Relaxed structures: P63/mmc Ta4AlC3(0001) on P63/mmc AuSn(10-10)

8 cells of Ta4AlC3(0001) on 3 of AuSn(10-10), with [1-100] along [0001]; the film is strained by +4.2% and +3.4% in the plane and −3.3% along its normal. The learned potential PET-MAD placed the film on the substrate, for up to three pairs of terminations. DFT then relaxed up to 6 Å on each side of the interface, with the rest of the substrate held and the rest of the film rigid, and the same atoms of each slab alone.

The interface (8 Al, 24 Au, 24 C, 24 Sn and 32 Ta atoms), relaxed in r2SCAN+rVV10:
112
Lattice="0 5.5855 0 -13.0029 0 0 0 0 38.4" pbc="T T F"
Sn -12.984 1.395 6.795
Sn -8.649 1.395 6.795
Sn -4.315 1.395 6.795
Au -10.816 2.8 7.938
Au -6.482 2.8 7.938
Au -2.148 2.8 7.938
Au -10.818 5.575 7.945
Au -6.484 5.575 7.945
Au -2.15 5.575 7.945
Sn -12.985 4.188 9.051
Sn -8.65 4.188 9.051
Sn -4.316 4.188 9.051
Sn -10.835 1.397 10.434
Sn -6.501 1.397 10.434
Sn -2.167 1.397 10.434
Au -8.669 0 11.592
Au -4.334 0 11.592
Au 0 0 11.592
Au -8.669 2.793 11.592
Au -4.334 2.793 11.592
Au 0 2.793 11.592
Sn -10.836 4.189 12.844
Sn -6.501 4.189 12.844
Sn -2.167 4.189 12.844
Sn -8.669 1.396 14.095
Sn -4.334 1.396 14.095
Sn 0 1.396 14.095
Au -6.511 2.801 15.204
Au -2.153 2.807 15.21
Au -10.841 5.561 15.217
Au -6.629 5.542 15.396
Au -2.055 5.549 15.382
Au -10.836 2.789 15.625
Sn -4.339 3.741 16.629
Sn -8.689 4.24 16.917
Sn -0.001 4.241 16.905
Sn -6.65 1.53 17.67
Sn -2.086 1.511 17.669
Sn -10.858 0.801 17.878
Au -4.374 0.158 18.354
Sn -10.887 2.843 19.871
Sn -2.421 4.645 19.907
Sn -6.335 4.654 19.906
Au -12.576 5.104 19.898
Au -9.185 5.097 19.9
Au -7.764 2.133 20.067
Au -0.995 2.132 20.067
Au -4.39 2.28 20.101
Ta -10.885 0.279 22.199
Ta -7.651 0.3 22.247
Ta -4.383 0.292 22.2
Ta -1.115 0.299 22.247
Ta -9.253 3.105 22.25
Ta -12.516 3.105 22.251
Ta -6.011 3.057 22.267
Ta -2.756 3.056 22.266
C -12.48 1.233 23.344
C -9.289 1.233 23.344
C -4.383 4.026 23.343
C -6.004 1.183 23.35
C -2.762 1.183 23.35
C -10.885 4.04 23.358
C -7.622 4.028 23.361
C -1.145 4.027 23.361
Ta -7.638 2.148 24.608
Ta -4.383 2.136 24.599
Ta -1.129 2.148 24.608
Ta -10.885 2.157 24.602
Ta -12.511 4.949 24.61
Ta -9.259 4.949 24.61
Ta -6.002 4.939 24.609
Ta -2.765 4.938 24.609
C -10.885 0.291 25.924
C -7.636 0.286 25.926
C -4.383 0.284 25.927
C -1.132 0.286 25.926
C -12.514 3.082 25.924
C -9.256 3.082 25.924
C -6.007 3.073 25.927
C -2.76 3.073 25.926
Ta -12.51 1.214 27.209
Ta -9.259 1.214 27.209
Ta -6.008 1.214 27.209
Ta -2.758 1.214 27.209
Ta -10.884 4.007 27.209
Ta -7.634 4.007 27.209
Ta -4.383 4.007 27.209
Ta -1.132 4.007 27.209
C -10.886 2.146 28.475
C -7.635 2.146 28.475
C -4.384 2.146 28.475
C -1.133 2.146 28.475
C -12.511 4.939 28.475
C -9.26 4.939 28.475
C -6.009 4.939 28.475
C -2.759 4.939 28.475
Ta -10.887 0.285 29.612
Ta -7.637 0.285 29.612
Ta -4.386 0.285 29.612
Ta -1.135 0.285 29.612
Ta -12.513 3.077 29.612
Ta -9.262 3.077 29.612
Ta -6.011 3.077 29.612
Ta -2.761 3.077 29.612
Al -12.504 1.206 31.745
Al -9.253 1.206 31.745
Al -6.003 1.206 31.745
Al -2.752 1.206 31.745
Al -10.879 3.999 31.745
Al -7.628 3.999 31.745
Al -4.377 3.999 31.745
Al -1.127 3.999 31.745

The strained slab of P63/mmc Ta4AlC3(0001) alone (8 Al, 24 C and 32 Ta atoms), relaxed in r2SCAN+rVV10:
64
Lattice="0 5.5855 0 -13.0029 0 0 0 0 23.04" pbc="T T F"
Ta -10.897 0.277 6.751
Ta -7.646 0.277 6.751
Ta -4.396 0.277 6.751
Ta -1.145 0.277 6.751
Ta -12.522 3.07 6.751
Ta -9.271 3.07 6.751
Ta -6.021 3.07 6.751
Ta -2.77 3.07 6.751
C -12.522 1.204 7.855
C -9.271 1.204 7.855
C -6.021 1.204 7.855
C -2.77 1.204 7.855
C -10.897 3.996 7.855
C -7.646 3.996 7.855
C -4.395 3.996 7.855
C -1.145 3.996 7.855
Ta -10.897 2.137 9.133
Ta -7.646 2.137 9.133
Ta -4.395 2.137 9.133
Ta -1.145 2.137 9.133
Ta -12.522 4.93 9.133
Ta -9.271 4.93 9.133
Ta -6.021 4.93 9.133
Ta -2.77 4.93 9.133
C -10.897 0.268 10.442
C -7.646 0.268 10.442
C -4.395 0.268 10.442
C -1.144 0.268 10.442
C -12.522 3.061 10.442
C -9.271 3.061 10.442
C -6.02 3.061 10.442
C -2.77 3.061 10.442
Ta -12.521 1.194 11.717
Ta -9.27 1.194 11.717
Ta -6.02 1.194 11.717
Ta -2.769 1.194 11.717
Ta -10.896 3.986 11.717
Ta -7.645 3.986 11.717
Ta -4.394 3.986 11.717
Ta -1.144 3.986 11.717
C -10.897 2.125 12.984
C -7.646 2.125 12.984
C -4.396 2.125 12.984
C -1.145 2.125 12.984
C -12.522 4.918 12.984
C -9.272 4.918 12.984
C -6.021 4.918 12.984
C -2.77 4.918 12.984
Ta -10.899 0.264 14.121
Ta -7.648 0.264 14.121
Ta -4.397 0.264 14.121
Ta -1.147 0.264 14.121
Ta -12.524 3.057 14.121
Ta -9.274 3.057 14.121
Ta -6.023 3.057 14.121
Ta -2.772 3.057 14.121
Al -12.516 1.186 16.254
Al -9.265 1.186 16.254
Al -6.014 1.186 16.254
Al -2.764 1.186 16.254
Al -10.89 3.979 16.254
Al -7.64 3.979 16.254
Al -4.389 3.979 16.254
Al -1.138 3.979 16.254

The interface (8 Al, 24 Au, 24 C, 24 Sn and 32 Ta atoms), relaxed in r2SCAN+rVV10:
112
Lattice="0 5.5855 0 -13.0029 0 0 0 0 38.4" pbc="T T F"
Sn -12.984 1.395 6.898
Sn -8.649 1.395 6.898
Sn -4.315 1.395 6.898
Au -10.816 2.8 8.04
Au -6.482 2.8 8.04
Au -2.148 2.8 8.04
Au -10.818 5.575 8.048
Au -6.484 5.575 8.048
Au -2.15 5.575 8.048
Sn -12.985 4.188 9.154
Sn -8.65 4.188 9.154
Sn -4.316 4.188 9.154
Sn -10.835 1.397 10.537
Sn -6.501 1.397 10.537
Sn -2.167 1.397 10.537
Au -8.669 0 11.695
Au -4.334 0 11.695
Au 0 0 11.695
Au -8.669 2.793 11.695
Au -4.334 2.793 11.695
Au 0 2.793 11.695
Sn -10.836 4.189 12.946
Sn -6.501 4.189 12.946
Sn -2.167 4.189 12.946
Sn -8.669 1.396 14.197
Sn -4.334 1.396 14.197
Sn 0 1.396 14.197
Au -10.799 0.011 15.428
Au -6.54 0.011 15.427
Au -2.167 0.069 15.395
Au -10.935 2.803 15.458
Au -6.4 2.803 15.461
Au -2.167 2.845 15.493
Sn -8.669 4.059 16.546
Sn -4.303 4.274 16.649
Sn -0.031 4.274 16.648
Sn -10.967 1.5 17.946
Sn -6.389 1.497 17.947
Sn -2.178 1.617 18.012
Au -8.681 0.049 18.715
Au -4.245 5.578 19.02
Au -0.108 5.58 19.017
Au -8.678 2.685 19.436
Sn -10.877 4.237 19.884
Sn -6.483 4.242 19.885
Au -4.117 2.446 20.252
Au -0.247 2.444 20.255
Sn -2.177 4.604 20.583
Al -4.231 0.337 22.041
Al -0.129 0.338 22.043
Al -8.681 2.844 22.039
Al -10.223 0.05 22.165
Al -7.141 0.051 22.165
Al -2.182 2.386 22.155
Al -11.805 2.965 22.22
Al -5.558 2.964 22.221
Ta -2.181 4.76 24.169
Ta -10.298 1.941 24.276
Ta -7.066 1.941 24.276
Ta -3.817 1.951 24.317
Ta -0.543 1.952 24.317
Ta -8.682 4.726 24.285
Ta -11.937 4.757 24.301
Ta -5.426 4.757 24.3
C -2.18 1.002 25.439
C -3.777 3.835 25.431
C -0.584 3.835 25.431
C -11.92 1.028 25.471
C -8.682 1.012 25.457
C -5.443 1.028 25.471
C -10.309 3.807 25.462
C -7.055 3.807 25.462
Ta -10.312 0.09 26.714
Ta -7.052 0.09 26.714
Ta -3.791 0.088 26.697
Ta -0.57 0.088 26.697
Ta -11.933 2.879 26.715
Ta -8.682 2.879 26.713
Ta -5.432 2.879 26.715
Ta -2.181 2.897 26.691
C -10.308 1.954 27.998
C -7.057 1.954 27.998
C -3.806 1.954 27.998
C -0.555 1.954 27.998
C -11.933 4.747 27.998
C -8.682 4.747 27.998
C -5.431 4.747 27.998
C -2.181 4.747 27.998
Ta -11.931 1.028 29.28
Ta -8.68 1.028 29.28
Ta -5.43 1.028 29.28
Ta -2.179 1.028 29.28
Ta -10.306 3.82 29.28
Ta -7.055 3.82 29.28
Ta -3.804 3.82 29.28
Ta -0.554 3.82 29.28
C -10.307 0.1 30.534
C -7.056 0.1 30.534
C -3.805 0.1 30.534
C -0.555 0.1 30.534
C -11.932 2.893 30.534
C -8.681 2.893 30.534
C -5.431 2.893 30.534
C -2.18 2.893 30.534
Ta -10.307 1.961 31.661
Ta -7.056 1.961 31.661
Ta -3.806 1.961 31.661
Ta -0.555 1.961 31.661
Ta -11.932 4.754 31.661
Ta -8.682 4.754 31.661
Ta -5.431 4.754 31.661
Ta -2.18 4.754 31.661

The strained slab of P63/mmc Ta4AlC3(0001) alone (8 Al, 24 C and 32 Ta atoms), relaxed in r2SCAN+rVV10:
64
Lattice="0 5.5855 0 -13.0029 0 0 0 0 23.04" pbc="T T F"
Al -10.311 0.087 6.725
Al -7.059 0.09 6.725
Al -3.81 0.09 6.725
Al -0.558 0.089 6.725
Al -11.935 2.885 6.724
Al -8.686 2.885 6.724
Al -5.434 2.882 6.724
Al -2.184 2.883 6.724
Ta -10.311 1.95 8.882
Ta -7.06 1.95 8.882
Ta -3.81 1.95 8.882
Ta -0.559 1.95 8.882
Ta -11.937 4.742 8.883
Ta -8.686 4.743 8.883
Ta -5.435 4.742 8.882
Ta -2.184 4.742 8.882
C -11.936 1.023 10.049
C -8.686 1.023 10.049
C -5.435 1.023 10.049
C -2.184 1.023 10.049
C -10.311 3.816 10.049
C -7.06 3.816 10.049
C -3.81 3.816 10.049
C -0.559 3.816 10.049
Ta -10.311 0.087 11.303
Ta -7.06 0.087 11.303
Ta -3.81 0.087 11.304
Ta -0.559 0.087 11.303
Ta -11.936 2.88 11.303
Ta -8.686 2.88 11.303
Ta -5.435 2.88 11.303
Ta -2.184 2.88 11.303
C -10.311 1.955 12.592
C -7.06 1.955 12.592
C -3.81 1.955 12.592
C -0.559 1.955 12.592
C -11.936 4.747 12.592
C -8.686 4.747 12.592
C -5.435 4.747 12.592
C -2.184 4.747 12.592
Ta -11.934 1.028 13.874
Ta -8.684 1.028 13.874
Ta -5.433 1.028 13.874
Ta -2.182 1.028 13.874
Ta -10.309 3.821 13.874
Ta -7.058 3.821 13.874
Ta -3.808 3.821 13.874
Ta -0.557 3.821 13.874
C -10.31 0.1 15.128
C -7.06 0.1 15.128
C -3.809 0.1 15.128
C -0.558 0.1 15.128
C -11.936 2.893 15.128
C -8.685 2.893 15.128
C -5.434 2.893 15.128
C -2.183 2.893 15.128
Ta -10.31 1.962 16.255
Ta -7.06 1.962 16.255
Ta -3.809 1.962 16.255
Ta -0.558 1.962 16.255
Ta -11.936 4.754 16.255
Ta -8.685 4.754 16.255
Ta -5.434 4.754 16.255
Ta -2.184 4.754 16.255
